Relaxed structures from a DFT study of an O vacancy near the interface of amorphous HfO2 on monolayer WS2

They can include metastable forms and reference structures, such as a clean host or a free molecule. Learned potentials proposed many of the starting structures, and made any amorphous part.

A periodic cell (H16Hf92O191S64W32, charge +2), relaxed in HSE06+D3(BJ):
395
Lattice="12.6809 10.9819 0 -12.6808 10.9819 0 0 0 19.6542" pbc="T T T"
S 1.33 1.367 1.547
S -3.406 4.095 1.538
S -0.242 4.099 1.541
S -1.826 6.84 1.5
S 1.344 6.85 1.52
S -5.013 6.853 1.506
S 7.671 6.864 1.522
S -9.759 9.617 1.532
S -6.603 9.61 1.529
S -3.416 9.617 1.513
S -0.228 9.61 1.489
S 2.936 9.62 1.523
S 7.672 12.35 1.539
S -8.192 12.355 1.532
S -5.018 12.356 1.504
S -1.823 12.361 1.532
S 1.343 12.355 1.529
S 4.502 12.356 1.542
S -6.602 15.095 1.523
S -3.407 15.09 1.528
S -0.237 15.091 1.532
S 6.083 15.089 1.531
S -1.828 17.835 1.518
S 1.342 17.841 1.533
S -0.238 20.6 1.523
S 2.913 4.106 1.554
S 4.488 6.876 1.555
S 6.09 9.617 1.552
S 9.265 9.63 1.558
S 10.854 12.355 1.572
S 2.918 15.094 1.559
S 4.483 17.854 1.552
W -1.817 8.683 3.032
W -0.243 0.444 3.104
W -1.826 3.208 3.11
W 1.335 3.194 3.107
W -6.592 5.948 3.072
W -3.424 5.946 3.057
W -0.243 5.943 3.072
W 2.918 5.942 3.091
W 6.09 5.944 3.075
W -8.176 8.699 3.088
W -5.012 8.686 3.053
W 1.345 8.687 3.055
W 4.505 8.703 3.093
W 7.666 8.686 3.083
W -9.764 11.44 3.095
W -6.595 11.438 3.071
W -3.431 11.441 3.054
W -0.241 11.422 3.066
W 2.916 11.439 3.089
W 6.086 11.441 3.098
W 9.253 11.448 3.104
W -8.172 14.18 3.089
W -5.009 14.184 3.062
W -1.827 14.188 3.087
W 1.334 14.175 3.1
W 4.507 14.182 3.096
W 7.673 14.185 3.08
W -3.424 16.926 3.067
W -0.243 16.924 3.078
W 2.919 16.928 3.099
W -1.817 19.666 3.066
W 1.339 19.671 3.077
S 1.33 1.359 4.646
S -3.429 4.135 4.634
S -0.241 4.136 4.65
S 2.935 4.115 4.649
S -5.002 6.869 4.609
S -1.844 6.867 4.592
S 1.338 6.867 4.625
S 4.512 6.862 4.628
S 7.675 6.854 4.625
S -9.763 9.603 4.636
S -6.576 9.606 4.627
S -3.412 9.585 4.569
S -0.239 9.579 4.585
S 2.909 9.603 4.632
S 9.266 9.578 4.602
S -8.166 12.348 4.638
S -1.852 12.332 4.614
S 1.317 12.332 4.629
S -5.01 12.355 4.613
S 4.498 12.352 4.648
S 7.662 12.366 4.649
S -6.581 15.1 4.626
S -3.427 15.099 4.623
S -0.248 15.106 4.639
S 6.096 15.111 4.629
S -1.844 17.835 4.609
S 1.336 17.844 4.639
S 4.518 17.848 4.633
S -0.239 20.562 4.625
S 6.093 9.606 4.651
S 10.841 12.35 4.663
S 2.928 15.097 4.652
H 9.07 10.117 6.705
H -3.989 10.227 6.716
H -1.328 7.285 6.957
H -1.447 18.25 7.021
H -3.598 3.356 7.167
O 2.468 12.952 7.239
H -3.646 14.436 7.166
H 5.722 6.617 7.287
O -0.77 10.518 7.271
O -10.084 12.781 7.289
O -0.638 13.465 7.343
O -0.475 7.372 7.392
O 12 10.624 7.419
O -3.605 10.764 7.41
O 9.242 10.754 7.402
H 6.291 16.337 7.377
O -0.583 18.378 7.425
O -5.957 6.21 7.517
Hf -1.908 12.031 7.492
O 3.626 17.474 7.538
O -0.44 2.472 7.572
O 3.756 6.593 7.63
Hf 10.813 12.158 7.626
O 1.564 15.642 7.624
O 1.746 4.635 7.704
O 6.529 6.301 7.708
O -8.304 9.718 7.67
O 4.311 9.732 7.85
O -7.37 14.56 7.825
O 5.338 14.785 7.764
O -10.824 9.484 7.899
O 9.036 13.77 7.95
O 1.926 9.684 7.987
O -3.769 13.919 7.975
Hf -9.775 11.116 8.216
Hf 3.583 15.588 8.215
Hf 3.737 4.712 8.328
Hf 3.091 11.433 8.331
O 5.154 12.025 8.284
Hf 1.024 13.745 8.348
O -1.611 4.903 8.378
Hf 0.022 9.155 8.428
O -1.635 15.889 8.371
Hf 1.282 2.751 8.479
O -5.141 8.882 8.52
O 7.56 8.965 8.519
Hf -0.121 20.118 8.5
Hf 0.165 5.693 8.599
Hf 0.125 16.713 8.594
Hf 3.286 19 8.624
Hf 3.284 8.157 8.685
Hf 6.569 13.52 8.682
Hf -5.87 13.805 8.77
Hf 5.965 10.168 8.883
O -5.849 11.755 8.937
Hf -6.788 9.959 8.974
O 1.345 7.401 9.084
O 1.333 18.349 9.104
Hf -5.465 6.892 9.244
O 7.484 11.633 9.267
O 1.023 12.01 9.298
O -3.541 6.366 9.404
Hf 7.22 7.027 9.375
O -1.956 8.761 9.395
Hf -3.536 9.919 9.387
Hf 9.07 10.055 9.437
O -2.239 11.624 9.394
O -3.522 17.44 9.41
O 10.473 11.676 9.506
O -11.271 11.93 9.482
O -1.987 19.82 9.464
O 3.079 3.213 9.636
Hf -3.059 4.351 9.61
O -7.422 7.933 9.551
O 5.301 8.069 9.64
O 2.983 14.103 9.559
Hf -3.057 15.408 9.639
O 7.472 15.368 9.561
O -5.207 15.564 9.662
O -8.705 10.806 9.91
O 0.671 4.155 10.004
O 0.66 15.16 10.004
O 3.619 16.508 10.059
O 3.718 5.575 10.186
O 3.144 11.111 10.326
O -0.491 6.461 10.426
O 0.47 9.593 10.375
O -0.533 17.478 10.434
O 0.525 20.591 10.406
O 5.923 13.514 10.537
O -1.571 3.153 10.626
O -6.766 13.628 10.556
O -1.615 14.17 10.609
O 3.053 8.257 10.813
O -4.161 8.477 10.833
O 5.78 10.544 10.811
O -4.23 13.574 10.818
O 3.086 19.145 10.789
O 8.428 8.515 10.884
Hf -2.462 7.285 10.959
O -6.453 10.174 10.963
O 8.514 13.617 11.036
Hf -2.471 18.328 10.993
O -6.166 6.191 11.093
O 6.497 6.279 11.222
Hf 0.9 7.817 11.217
O -3.951 10.96 11.15
Hf 1.116 11.439 11.201
Hf 0.926 18.764 11.206
O 8.822 10.917 11.346
Hf -2.466 12.516 11.254
O -2.437 5.291 11.407
Hf 4.601 6.962 11.398
Hf -11.628 11.438 11.374
Hf 10.23 12.547 11.367
Hf 2.784 14.961 11.37
O -2.45 16.319 11.427
Hf 4.585 17.739 11.37
Hf 2.883 4.028 11.468
Hf 7.037 12.034 11.478
Hf -5.758 12.052 11.475
Hf 6.825 15.131 11.569
Hf -0.503 4.637 11.67
Hf -5.89 15.192 11.657
Hf -0.525 15.637 11.672
Hf -8.463 10.056 11.754
Hf 4.012 10.191 11.886
O 1.488 5.516 11.981
O 1.474 16.527 11.952
O 1.776 2.273 12.112
O -1.037 8.183 12.115
O -0.713 11.714 12.13
O 1.74 13.254 12.085
O -1.025 19.2 12.143
O -0.705 0.723 12.242
O 4.806 15.398 12.172
O 4.833 4.338 12.319
O -10.383 10.341 12.428
O -7.464 8.458 12.494
O 5.205 8.619 12.539
O 2.07 10.266 12.536
Hf -4.511 9.312 12.692
O -7.764 11.644 12.697
Hf 8.245 9.3 12.802
O -3.438 7.405 12.995
O 4.591 11.643 13.015
O -5.812 13.499 13.049
O -3.401 18.395 13.032
O -4.51 4.685 13.051
O 1.502 7.905 13.081
O 6.81 13.454 13.06
O -4.474 15.691 13.075
O 1.542 18.938 13.052
O 3.747 6.574 13.245
O 7.147 10.899 13.24
O -2.911 12.732 13.224
O 3.718 17.507 13.227
O -5.355 11 13.304
O 9.785 12.69 13.342
O -0.374 3.581 13.394
O -2.766 9.839 13.406
O -0.364 14.586 13.384
O 9.947 9.829 13.55
O 2.745 15.019 13.627
O 2.736 4.06 13.68
O -0.5 6.162 13.718
O -0.477 17.155 13.684
Hf 1.745 6.099 14.048
Hf -1.673 7.974 14.039
Hf 1.762 17.079 14.022
Hf -1.568 11.354 14.084
Hf -1.614 18.951 14.088
Hf 1.314 2.624 14.179
O -6.672 5.943 14.193
Hf 11.135 11.351 14.215
Hf 1.326 13.573 14.156
O 6.013 5.986 14.253
Hf -4.137 14.037 14.305
Hf 8.519 14.03 14.317
Hf -4.633 6.309 14.405
Hf -7.666 7.73 14.378
Hf 5.031 7.8 14.395
O -5.527 8.331 14.38
O 7.188 8.336 14.436
Hf 1.574 9.467 14.424
Hf -6.744 11.92 14.45
Hf 4.589 15.48 14.432
Hf -4.622 17.299 14.449
Hf 1.646 20.462 14.396
Hf 4.597 4.528 14.485
O -0.468 9.628 14.495
Hf 5.882 11.891 14.485
O -0.401 20.609 14.516
O -10.964 11.549 14.64
O 1.725 11.534 14.7
O -9.093 9.135 14.843
O 3.523 9.095 14.89
O -7.943 13.486 15.091
O 4.759 13.513 15.13
Hf -1.137 4.811 15.243
O -2.686 6.221 15.15
Hf -1.108 15.794 15.199
O -2.67 17.196 15.172
O -0.246 12.75 15.326
O 0.946 15.56 15.339
O -0.247 1.748 15.377
O 0.914 4.564 15.366
O 1.284 7.553 15.426
O -2.479 14.277 15.445
O 1.369 18.552 15.386
O -2.501 3.289 15.484
O -4.856 4.565 15.532
O 3.369 5.808 15.545
O -4.845 15.551 15.55
O 3.414 16.797 15.512
O -6.982 10.348 15.641
O -5.194 12.837 15.554
O 7.506 12.791 15.556
O 5.684 10.281 15.665
O -2.518 11.552 15.772
O -2.744 8.742 15.855
O 10.007 8.737 15.924
O 10.147 11.538 15.87
O 2.248 2.606 16.125
O 2.26 13.598 16.118
O -7.433 7.837 16.391
O 5.212 7.811 16.426
O -0.671 17.539 16.447
O -4.844 6.968 16.478
O 7.847 6.98 16.524
O -0.726 6.493 16.55
Hf -5.61 8.938 16.583
Hf 7.032 8.924 16.644
O -11.025 9.693 16.626
O -7.404 15.486 16.599
O 5.277 15.507 16.604
O 1.613 9.686 16.679
Hf -11.402 11.718 16.727
Hf 1.274 11.722 16.731
Hf -8.782 9.532 16.866
Hf 3.851 9.515 16.895
Hf -1.46 13.089 17.017
Hf -1.461 2.088 17.081
Hf -2.538 7.155 17.127
O -4.612 10.572 17.132
Hf -8.451 13.459 17.091
Hf 4.228 13.463 17.106
O -0.859 4.058 17.208
O 8.067 10.523 17.207
O -0.854 15.081 17.164
Hf -2.477 18.116 17.154
Hf 1.217 3.988 17.335
Hf -5.486 5.091 17.345
Hf 0.796 7.728 17.304
Hf -2.439 10.222 17.328
O -9.347 11.533 17.299
O 3.327 11.534 17.316
Hf 1.224 14.982 17.309
Hf 0.845 18.724 17.272
Hf 10.26 10.189 17.417
O -0.635 11.141 17.393
O 12.069 11.108 17.428
Hf -5.481 16.079 17.36
Hf 3.775 5.993 17.498
Hf -4.949 12.573 17.523
Hf 7.749 12.552 17.527
Hf 3.797 16.968 17.483
O 3.021 7.92 17.845
O 3.062 18.913 17.81
O 1.621 5.92 17.907
O -1.106 8.506 17.934
O -6.894 12.57 17.925
O 5.799 12.56 17.909
O 1.639 16.917 17.877
O 0.559 2.201 18.037
O 0.539 13.213 18.011
O -1.03 19.439 17.988
O 3.244 3.993 18.068
O -7.03 9.522 18.131
O 7.818 14.435 18.146
O 3.244 14.987 18.07
O -3.535 5.695 18.243
O -3.753 8.567 18.238
O 5.608 9.51 18.171
O -2.946 12.287 18.166
O 9.742 12.261 18.239
O -4.874 14.445 18.174
O -3.51 16.655 18.243
O 9.023 8.533 18.319
O -7.018 6.082 18.538
O 5.652 6.057 18.548
H -6.861 10.41 18.471
H 5.78 10.401 18.505
H -3.153 4.924 18.669
H -3.145 15.874 18.665
H -6.854 6.82 19.129
H 5.81 6.77 19.17
H -3.868 8.484 19.186
H 8.941 8.389 19.262
